Relaxed surfaces of Sc5S3Se5 (P21)

Miller indices refer to the conventional cell with roughly a = 10.7 Å, b = 10.7 Å, c = 11.8 Å, beta = 116.8°. A slab's termination, or an adsorbate's site, needn't be the most stable one. Unless it was free, the lattice is the bulk crystal's, which may come from another functional.

A (001) slab (12 S, 20 Sc and 20 Se atoms), relaxed in r2SCAN+rVV10:
52
Lattice="10.6688 0 0 0 10.6819 0 0 0 23.1654" pbc="T T F"
S 0.034 2.639 6.271
Se 4.034 6.584 7.065
Se 9.211 6.605 7.426
Se 3.938 1.331 7.5
Se 6.643 3.939 7.51
Se 1.236 4.01 7.637
Se 6.502 9.317 7.553
S 1.397 9.485 7.61
Sc 4.03 4.032 7.724
Sc 6.59 6.73 7.697
Sc 3.903 9.171 7.732
Sc 9.229 4.115 7.799
Sc 1.4 1.227 7.871
Sc 9.363 6.755 10.119
S 9.297 9.238 10.145
Sc 1.107 9.262 10.129
Se 3.964 4.008 10.233
S 9.153 4.058 10.245
Se 1.29 6.661 10.243
S 1.371 1.191 10.318
S 6.506 1.336 10.306
Sc 4.031 1.366 10.333
Sc 6.602 3.808 10.314
Se 6.61 6.68 10.288
Se 3.974 9.321 10.299
Sc 6.82 9.525 10.252
Sc 9.365 3.913 12.833
S 6.705 4.088 12.847
S 3.818 1.221 12.92
Se 9.298 1.271 12.933
Sc 1.268 1.471 12.851
S 1.171 3.943 12.859
Sc 1.485 6.435 12.913
Se 9.308 6.64 12.867
Se 1.275 9.281 12.878
Se 6.624 9.3 12.922
S 3.962 6.722 13.021
Sc 6.442 6.699 13.036
Sc 4.029 9.206 13.046
Sc 6.735 4.052 15.294
Sc 3.895 1.164 15.367
Sc 9.365 1.247 15.441
Sc 9.237 6.79 15.433
Se 6.571 1.269 15.529
Sc 1.256 9.231 15.469
S 6.731 6.476 15.555
Se 1.167 6.643 15.613
Se 1.308 1.339 15.655
Se 9.272 3.948 15.665
Se 3.876 9.356 15.74
Se 9.368 9.377 16.101
S 5.369 2.64 16.894

A (010) slab (12 S, 20 Sc and 20 Se atoms), relaxed in r2SCAN+rVV10 with the first 26 atoms held:
52
Lattice="10.6819 0 0 -5.403 10.6299 0 0 0 23.1135" pbc="T T F"
S 1.18 6.643 10.126
Sc 9.371 1.182 10.157
Se 1.349 1.343 10.235
Se 6.675 1.288 10.235
Sc 3.993 1.414 10.247
Sc 1.399 9.191 10.244
Se -1.349 9.336 10.249
Se -1.362 3.95 10.314
Se 4 4.032 10.269
Sc 1.369 4.068 10.289
Sc -1.422 6.655 10.329
S 6.752 6.675 10.281
S 3.876 9.327 10.326
S 1.343 4.04 12.808
Sc 6.647 6.768 12.784
Sc 4.041 9.217 12.826
Sc 6.688 1.305 12.912
Se 9.358 1.315 12.899
Se 3.995 1.369 12.907
Se 6.708 4.004 12.923
Sc 3.835 4.098 12.9
Se -1.39 6.645 12.949
Se 1.293 9.254 12.92
S 4.084 6.636 13.015
S -4.151 9.243 13.004
Sc -1.12 4.018 13.149
Se 7.504 5.42 6.688
Se -3.942 9.439 6.943
S 3.956 6.426 7.087
Se -1.273 6.753 7.376
Se 1.163 9.062 7.489
Se 3.945 1.462 7.561
S 9.449 1.478 7.61
S 1.196 3.994 7.581
Sc 1.323 1.353 7.663
Sc -1.253 3.881 7.746
Sc 1.685 6.526 7.695
Sc -1.406 9.53 7.675
Sc 5.955 7.209 8.034
Sc 4.082 1.521 15.43
Sc -4.067 9.156 15.404
S -1.47 3.94 15.542
Sc 6.879 4.011 15.502
Sc 3.828 6.6 15.491
Sc 1.384 9.244 15.501
S 4.1 3.994 15.555
Se 4.013 9.336 15.646
Se 6.626 1.312 15.732
Se 6.519 6.627 15.783
Se -1.474 9.286 16.114
Se 1.383 6.861 16.162
S 2.524 0.268 16.908

A (20-1) slab (24 S, 40 Sc and 40 Se atoms), relaxed in r2SCAN+rVV10 with the first 52 atoms held:
104
Lattice="10.6688 0 0 0 21.2602 0 0 0 23.3884" pbc="T T F"
S 4.035 6.698 10.245
Sc 1.319 17.184 10.212
Sc 3.998 19.844 10.241
Sc 6.665 1.328 10.339
Se 1.368 4.008 10.343
Se 6.676 4.027 10.303
Sc 9.417 3.998 10.311
Sc 6.538 6.792 10.349
Se 3.988 11.996 10.337
S 9.413 11.956 10.284
Sc 4.042 14.722 10.302
S 6.561 14.693 10.328
Se 6.674 19.908 10.347
Se 3.988 1.312 10.353
Se 9.336 1.318 10.399
Se 9.402 6.703 10.356
Se 1.318 9.338 10.378
Sc 9.245 9.471 10.39
Sc 1.245 12.067 10.448
Se 9.357 17.251 10.377
Se 1.326 19.915 10.356
Sc 9.335 19.869 10.354
S 6.758 9.267 10.45
S 1.434 14.648 10.476
S 3.88 17.297 10.475
Sc 1.568 6.636 10.598
Sc 6.902 14.686 12.791
S 9.214 4.026 12.913
S 6.768 6.675 12.913
Sc 6.58 9.256 12.94
S 1.423 12.056 12.938
Se 1.339 1.415 13.041
Se 6.66 1.408 13.032
Sc 4.001 1.453 13.034
Se 4.022 4.071 13.011
Sc 3.911 11.851 12.999
Se 6.653 11.984 13.011
Sc 1.203 14.531 13.04
Se 4.068 14.619 13.033
Se 6.702 17.314 13.045
Sc 1.331 19.994 13.049
Se 4.002 20.005 12.989
Se 9.323 20.011 13.035
Sc 9.332 1.479 13.147
S 1.227 6.629 13.061
Sc 9.377 6.601 13.087
Se 9.323 9.326 13.051
S 4.079 9.366 13.105
S 9.369 14.624 13.144
Se 1.342 17.295 13.085
Sc 4.083 17.324 13.078
Sc 6.653 4.138 13.176
S 2.773 2.827 6.462
Se 4.465 4.494 6.864
Se 3.789 9.493 7.014
Se 6.645 12.183 7.255
S 6.829 17.267 7.286
S 9.154 14.645 7.424
Se 6.547 6.518 7.527
Se 6.686 1.324 7.553
Se 9.317 9.52 7.626
Se 4.03 14.661 7.637
S 9.447 3.9 7.732
Sc 6.992 3.966 7.743
Se 1.372 6.77 7.665
Se 1.323 12.127 7.666
Se 9.291 19.854 7.68
S 4.133 20.042 7.7
Sc 4.139 1.193 7.803
Sc 1.193 4.237 7.836
Sc 1.234 9.487 7.794
Sc 4.079 12.021 7.783
Sc 9.353 17.122 7.812
S 1.151 17.153 7.772
Sc 6.69 19.65 7.762
Sc 3.988 7.048 7.855
Sc 9.25 12.161 7.896
Sc 6.688 14.803 7.884
Sc 1.354 6.52 15.504
Sc 3.916 9.162 15.492
Sc 9.322 14.275 15.534
Sc 1.356 1.672 15.626
Sc 4.018 4.201 15.577
S 6.485 4.17 15.617
Sc 9.413 9.302 15.606
Sc 6.569 11.836 15.594
Sc 6.527 17.086 15.553
Sc 1.658 17.357 15.645
Sc 9.473 20.13 15.586
S 9.467 1.28 15.688
Se 3.956 1.468 15.708
Se 6.657 9.196 15.722
Se 6.706 14.552 15.724
S 4.112 17.423 15.657
Se 9.365 6.661 15.751
Se 3.983 11.803 15.763
Se 1.352 19.999 15.835
Se 1.213 14.804 15.862
S 3.82 6.677 15.965
S 1.494 4.056 16.102
Se 1.311 9.139 16.134
Se 9.123 11.83 16.375
Se 9.799 16.829 16.524
S 8.107 18.496 16.927

A (100) slab (24 S, 40 Sc and 40 Se atoms), relaxed in r2SCAN+rVV10:
104
Lattice="10.6688 0 0 0 11.8685 0 0 0 33.0742" pbc="T T F"
S 6.303 3.989 7.366
Se 9.206 9.182 7.351
S 1.519 4.363 7.546
S 4.242 10.003 7.64
Sc 4.012 4.39 7.799
Sc 6.655 10.048 7.867
Se 9.294 6.939 8.182
S 1.631 0.771 8.296
Se 6.675 0.569 8.662
Sc 3.901 0.385 8.801
Sc 1.279 6.4 8.883
S 3.843 6.568 8.889
Sc 1.18 2.759 9.573
Sc 6.863 3.183 9.595
Se 4.024 2.93 9.93
S 9.348 2.947 9.886
Se 1.325 8.888 9.908
Sc 3.969 8.886 9.914
Sc 9.359 8.894 10.045
Se 6.669 8.843 10.098
Se 6.681 5.343 11.119
Se 9.355 11.267 11.134
Se 1.316 5.282 11.213
Se 3.981 11.273 11.185
Sc 6.683 11.329 11.196
Sc 4.087 5.34 11.268
Se 1.351 1.857 12.15
Sc 9.42 1.879 12.171
Se 6.686 1.869 12.253
Se 9.331 7.742 12.373
Sc 1.343 7.751 12.412
Se 4.005 7.777 12.359
S 4.037 4.21 13.456
Se 9.41 4.2 13.539
Sc 6.56 4.291 13.566
Se 1.345 10.147 13.602
Se 6.668 10.145 13.578
Sc 4.001 10.175 13.646
Sc 1.566 3.978 13.747
Sc 9.347 10.169 13.697
S 9.217 0.69 14.548
Se 4.025 0.654 14.778
S 6.763 6.441 14.789
Se 1.32 6.514 14.758
Sc 9.252 6.648 14.838
Sc 6.661 0.65 14.913
S 6.778 3.027 15.798
S 9.416 8.923 15.84
S 1.241 2.85 15.925
Sc 9.391 2.861 15.923
Se 3.995 8.923 15.946
Sc 1.247 8.926 16.064
Sc 6.581 5.309 17.01
Se 9.329 5.312 17.129
S 6.576 11.385 17.149
S 4.082 5.311 17.234
Sc 4.056 11.374 17.152
S 1.443 11.208 17.276
Sc 1.327 1.717 18.161
Sc 3.917 7.587 18.236
Se 9.36 1.712 18.297
Se 6.655 7.721 18.316
S 1.429 7.794 18.285
S 3.883 1.677 18.526
Sc 6.9 10.257 19.328
Sc 4.013 4.066 19.378
Sc 9.336 4.06 19.428
Se 1.334 4.09 19.496
Se 6.68 4.087 19.472
Sc 1.225 9.944 19.508
Se 4.075 10.035 19.535
S 9.371 10.024 19.618
Se 3.997 6.493 20.702
Sc 6.677 6.483 20.662
Se 9.34 6.458 20.716
Se 1.352 0.497 20.821
Sc 4.086 0.488 20.903
Se 6.686 0.509 20.924
Sc 9.422 8.895 21.806
Sc 1.349 2.906 21.878
Se 4.02 2.968 21.94
Se 9.315 2.962 21.889
Se 6.65 8.953 21.862
Se 1.347 8.892 21.955
Sc 4.024 5.341 23.029
Se 1.335 5.392 22.976
Se 9.359 11.305 23.144
Se 6.659 5.347 23.166
Sc 9.304 5.349 23.16
S 4.014 11.288 23.188
Sc 1.528 11.052 23.479
Sc 6.515 11.476 23.501
S 9.178 7.667 24.185
Sc 6.614 7.834 24.192
Sc 9.236 1.982 24.273
Se 1.341 1.797 24.412
S 6.966 1.596 24.778
Se 3.959 7.295 24.892
Sc 1.32 4.187 25.207
Sc 9.346 9.845 25.275
S 9.576 4.231 25.434
S 6.854 9.872 25.528
Se 3.872 5.053 25.723
S 0.968 10.246 25.709
